Relaxed structures from a DFT study of SiH2Br adsorbed on Si-terminated hexagonal MoSi2(10-11)

They can include metastable forms and reference structures, such as a clean host or a free molecule. Learned potentials proposed many of the starting structures, and made any amorphous part.

A slab (BrH2Mo18Si43), relaxed in rev-vdW-DF2 with the first 27 atoms held:
64
Lattice="10.3614 0 0 -1.1248 10.3002 0 0 0 22.5" pbc="T T F"
Si 4.466 0.665 6
Si 9.451 2.389 6.018
Si 7.545 4.098 6
Si 2.169 5.822 6.018
Si 0.262 7.532 6
Si 5.248 9.255 6.018
Si 1.502 1.751 6.596
Si 4.58 5.184 6.596
Si 7.659 8.617 6.596
Si 7.383 1.099 7.139
Mo 5.476 2.832 7.148
Si 0.1 4.532 7.139
Mo 8.555 6.265 7.148
Si 3.179 7.965 7.139
Mo 1.273 9.699 7.148
Mo 9.818 0.487 7.717
Mo 2.536 3.92 7.717
Mo 5.614 7.354 7.717
Si 3.408 1.566 8.296
Mo 8.417 3.292 8.287
Si 6.487 4.999 8.296
Mo 1.134 6.726 8.287
Si -0.796 8.433 8.296
Mo 4.213 10.159 8.287
Si 0.491 2.657 8.839
Si 3.57 6.09 8.839
Si 6.649 9.524 8.839
Si 1.393 0.364 9.359
Si 6.367 2.103 9.413
Si 4.459 3.803 9.392
Si 9.441 5.537 9.416
Si 7.546 7.236 9.368
Si 2.171 8.968 9.418
Si 8.762 1.47 10.023
Si 1.483 4.906 10.077
Si 4.569 8.329 10.059
Mo 2.356 2.538 10.537
Mo 5.425 5.977 10.492
Mo 8.497 9.425 10.484
Si 7.351 4.268 10.612
Si 0.067 7.686 10.556
Si 4.262 0.86 10.67
Mo 6.72 0.193 11.095
Mo 9.769 3.632 11.121
Mo 2.496 7.05 11.185
Mo 8.35 6.505 11.604
Mo 1.008 9.877 11.575
Mo 5.348 3.075 11.696
Si 0.224 1.279 11.81
Si 3.357 4.665 11.85
Si 6.46 8.174 11.835
Si 7.766 2.313 12.19
Si 0.363 5.855 12.236
Si 3.403 9.25 12.227
Si 1.334 3.526 12.815
Si 4.519 6.917 12.803
Si 9.369 8.582 12.818
Si 8.748 0.011 12.862
Si 6.369 5.47 12.87
Si 2.432 1.488 13.087
H 5.825 3.915 13.263
Si 4.552 2.098 13.882
Br 4.091 10.223 14.664
H 4.599 2.741 15.235

A slab (BrH2Mo18Si43), relaxed in rev-vdW-DF2 with the first 27 atoms held:
64
Lattice="10.3614 0 0 -1.1248 10.3002 0 0 0 22.5" pbc="T T F"
Si 4.466 0.665 6
Si 9.451 2.389 6.018
Si 7.545 4.098 6
Si 2.169 5.822 6.018
Si 0.262 7.532 6
Si 5.248 9.255 6.018
Si 1.502 1.751 6.596
Si 4.58 5.184 6.596
Si 7.659 8.617 6.596
Si 7.383 1.099 7.139
Mo 5.476 2.832 7.148
Si 0.1 4.532 7.139
Mo 8.555 6.265 7.148
Si 3.179 7.965 7.139
Mo 1.273 9.699 7.148
Mo 9.818 0.487 7.717
Mo 2.536 3.92 7.717
Mo 5.614 7.354 7.717
Si 3.408 1.566 8.296
Mo 8.417 3.292 8.287
Si 6.487 4.999 8.296
Mo 1.134 6.726 8.287
Si -0.796 8.433 8.296
Mo 4.213 10.159 8.287
Si 0.491 2.657 8.839
Si 3.57 6.09 8.839
Si 6.649 9.524 8.839
Si 1.393 0.369 9.367
Si 6.367 2.098 9.424
Si 4.462 3.812 9.376
Si 9.439 5.534 9.42
Si 7.546 7.237 9.368
Si 2.168 8.973 9.411
Si 8.765 1.474 10.041
Si 1.481 4.903 10.077
Si 4.56 8.341 10.074
Mo 2.365 2.543 10.524
Mo 5.427 5.984 10.487
Mo 8.495 9.426 10.485
Si 4.262 0.853 10.641
Si 7.348 4.27 10.614
Si 0.063 7.686 10.561
Mo 6.699 0.188 11.14
Mo 9.771 3.625 11.137
Mo 2.489 7.059 11.166
Mo 8.348 6.504 11.605
Mo 1.024 9.873 11.589
Mo 5.315 3.096 11.685
Si 0.245 1.269 11.839
Si 3.35 4.693 11.847
Si 6.473 8.172 11.826
Si 7.741 2.322 12.198
Si 0.367 5.849 12.236
Si 3.445 9.253 12.217
Si 1.363 3.516 12.818
Si 4.488 6.932 12.809
Si 9.37 8.59 12.818
Si 8.748 0.016 12.875
Si 6.35 5.498 12.876
Si 2.577 1.52 13.039
H 5.87 3.913 13.235
Si 4.646 2.172 13.973
H 5.294 0.995 14.64
Br 4.314 3.608 15.703

A slab (BrH2Mo18Si43), relaxed in rev-vdW-DF2 with the first 27 atoms held:
64
Lattice="10.3614 0 0 -1.1248 10.3002 0 0 0 22.5" pbc="T T F"
Si 4.466 0.665 6
Si 9.451 2.389 6.018
Si 7.545 4.098 6
Si 2.169 5.822 6.018
Si 0.262 7.532 6
Si 5.248 9.255 6.018
Si 1.502 1.751 6.596
Si 4.58 5.184 6.596
Si 7.659 8.617 6.596
Si 7.383 1.099 7.139
Mo 5.476 2.832 7.148
Si 0.1 4.532 7.139
Mo 8.555 6.265 7.148
Si 3.179 7.965 7.139
Mo 1.273 9.699 7.148
Mo 9.818 0.487 7.717
Mo 2.536 3.92 7.717
Mo 5.614 7.354 7.717
Si 3.408 1.566 8.296
Mo 8.417 3.292 8.287
Si 6.487 4.999 8.296
Mo 1.134 6.726 8.287
Si -0.796 8.433 8.296
Mo 4.213 10.159 8.287
Si 0.491 2.657 8.839
Si 3.57 6.09 8.839
Si 6.649 9.524 8.839
Si 1.369 0.375 9.371
Si 6.365 2.098 9.434
Si 4.474 3.8 9.377
Si 9.448 5.531 9.428
Si 7.556 7.235 9.37
Si 2.168 8.973 9.426
Si 4.585 8.334 10.045
Si 8.775 1.486 10.092
Si 1.496 4.897 10.073
Mo 2.345 2.537 10.489
Mo 5.433 5.984 10.481
Mo 8.511 9.424 10.471
Si 4.273 0.832 10.615
Si 7.354 4.268 10.583
Si 0.072 7.698 10.589
Mo 2.514 7.054 11.12
Mo 6.721 0.179 11.182
Mo 9.784 3.631 11.192
Mo 5.259 3.051 11.619
Mo 8.349 6.483 11.606
Mo 1.068 9.892 11.671
Si 6.469 8.123 11.815
Si 0.334 1.287 11.862
Si 3.389 4.715 11.858
Si 7.651 2.427 12.239
Si 0.405 5.846 12.242
Si 3.524 9.198 12.189
Si 8.795 0.058 12.821
Si 1.495 3.482 12.834
Si 6.322 5.173 12.833
Si 4.558 6.864 12.848
Si 9.255 8.571 12.799
Si 3.198 1.776 12.854
Si 1.451 9.296 14.116
H 2.919 9.321 14.549
Br 1.116 7.041 14.869
H 0.743 9.997 15.233

A slab (BrH2Mo18Si43), relaxed in rev-vdW-DF2 with the first 27 atoms held:
64
Lattice="10.3614 0 0 -1.1248 10.3002 0 0 0 22.5" pbc="T T F"
Si 4.466 0.665 6
Si 9.451 2.389 6.018
Si 7.545 4.098 6
Si 2.169 5.822 6.018
Si 0.262 7.532 6
Si 5.248 9.255 6.018
Si 1.502 1.751 6.596
Si 4.58 5.184 6.596
Si 7.659 8.617 6.596
Si 7.383 1.099 7.139
Mo 5.476 2.832 7.148
Si 0.1 4.532 7.139
Mo 8.555 6.265 7.148
Si 3.179 7.965 7.139
Mo 1.273 9.699 7.148
Mo 9.818 0.487 7.717
Mo 2.536 3.92 7.717
Mo 5.614 7.354 7.717
Si 3.408 1.566 8.296
Mo 8.417 3.292 8.287
Si 6.487 4.999 8.296
Mo 1.134 6.726 8.287
Si -0.796 8.433 8.296
Mo 4.213 10.159 8.287
Si 0.491 2.657 8.839
Si 3.57 6.09 8.839
Si 6.649 9.524 8.839
Si 1.393 0.372 9.352
Si 6.375 2.106 9.432
Si 4.466 3.801 9.38
Si 9.439 5.533 9.422
Si 7.542 7.233 9.375
Si 2.152 8.951 9.408
Si 8.789 1.468 10.046
Si 1.5 4.906 10.069
Si 4.566 8.36 10.109
Si 4.255 0.765 10.545
Mo 2.384 2.543 10.482
Mo 5.417 5.98 10.502
Mo 8.484 9.413 10.478
Si 0.056 7.693 10.562
Si 7.356 4.257 10.655
Mo 9.839 3.631 11.133
Mo 6.724 0.251 11.194
Mo 2.494 7.069 11.166
Mo 8.342 6.476 11.609
Mo 1.014 9.906 11.571
Mo 5.269 3.022 11.672
Si 0.247 1.244 11.826
Si 3.388 4.73 11.826
Si 6.464 8.159 11.871
Si 0.388 5.868 12.221
Si 7.783 2.404 12.311
Si 3.384 9.232 12.338
Si 2.973 1.62 12.849
Si 1.543 3.521 12.813
Si 9.395 8.583 12.813
Si 6.312 5.401 12.886
Si 4.528 6.962 12.852
Si 7.644 10.267 12.859
Si 5.389 0.953 13.299
H 5.64 3.883 13.253
Br 8.178 2.926 14.548
H 5.803 0.965 14.735

A slab (BrH2Mo18Si43), relaxed in rev-vdW-DF2 with the first 27 atoms held:
64
Lattice="10.3614 0 0 -1.1248 10.3002 0 0 0 22.5" pbc="T T F"
Si 4.466 0.665 6
Si 9.451 2.389 6.018
Si 7.545 4.098 6
Si 2.169 5.822 6.018
Si 0.262 7.532 6
Si 5.248 9.255 6.018
Si 1.502 1.751 6.596
Si 4.58 5.184 6.596
Si 7.659 8.617 6.596
Si 7.383 1.099 7.139
Mo 5.476 2.832 7.148
Si 0.1 4.532 7.139
Mo 8.555 6.265 7.148
Si 3.179 7.965 7.139
Mo 1.273 9.699 7.148
Mo 9.818 0.487 7.717
Mo 2.536 3.92 7.717
Mo 5.614 7.354 7.717
Si 3.408 1.566 8.296
Mo 8.417 3.292 8.287
Si 6.487 4.999 8.296
Mo 1.134 6.726 8.287
Si -0.796 8.433 8.296
Mo 4.213 10.159 8.287
Si 0.491 2.657 8.839
Si 3.57 6.09 8.839
Si 6.649 9.524 8.839
Si 1.394 0.361 9.376
Si 6.371 2.109 9.421
Si 4.473 3.809 9.372
Si 9.442 5.543 9.43
Si 7.546 7.24 9.366
Si 2.148 8.954 9.443
Si 8.774 1.483 10.079
Si 1.5 4.903 10.068
Si 4.563 8.355 10.1
Mo 2.341 2.544 10.475
Mo 5.398 5.998 10.496
Mo 8.507 9.428 10.465
Si 4.277 0.846 10.561
Si 7.352 4.274 10.573
Si 0.073 7.688 10.632
Mo 6.707 0.217 11.157
Mo 9.79 3.617 11.177
Mo 2.524 7.031 11.268
Mo 5.269 3.039 11.607
Mo 8.318 6.492 11.586
Mo 1.053 9.914 11.629
Si 0.32 1.269 11.834
Si 3.382 4.659 11.798
Si 6.499 8.192 11.829
Si 7.672 2.421 12.234
Si 3.482 9.382 12.237
Si 0.291 5.776 12.307
Si 8.754 0.05 12.83
Si 3.244 1.721 12.823
Si 1.503 3.408 12.823
Si 6.351 5.111 12.817
Si 9.3 8.608 12.816
Si 4.736 6.931 12.877
Si 2.217 6.771 13.747
H 0.534 6.106 13.867
H 2.595 5.628 14.63
Br 1.902 8.433 15.262
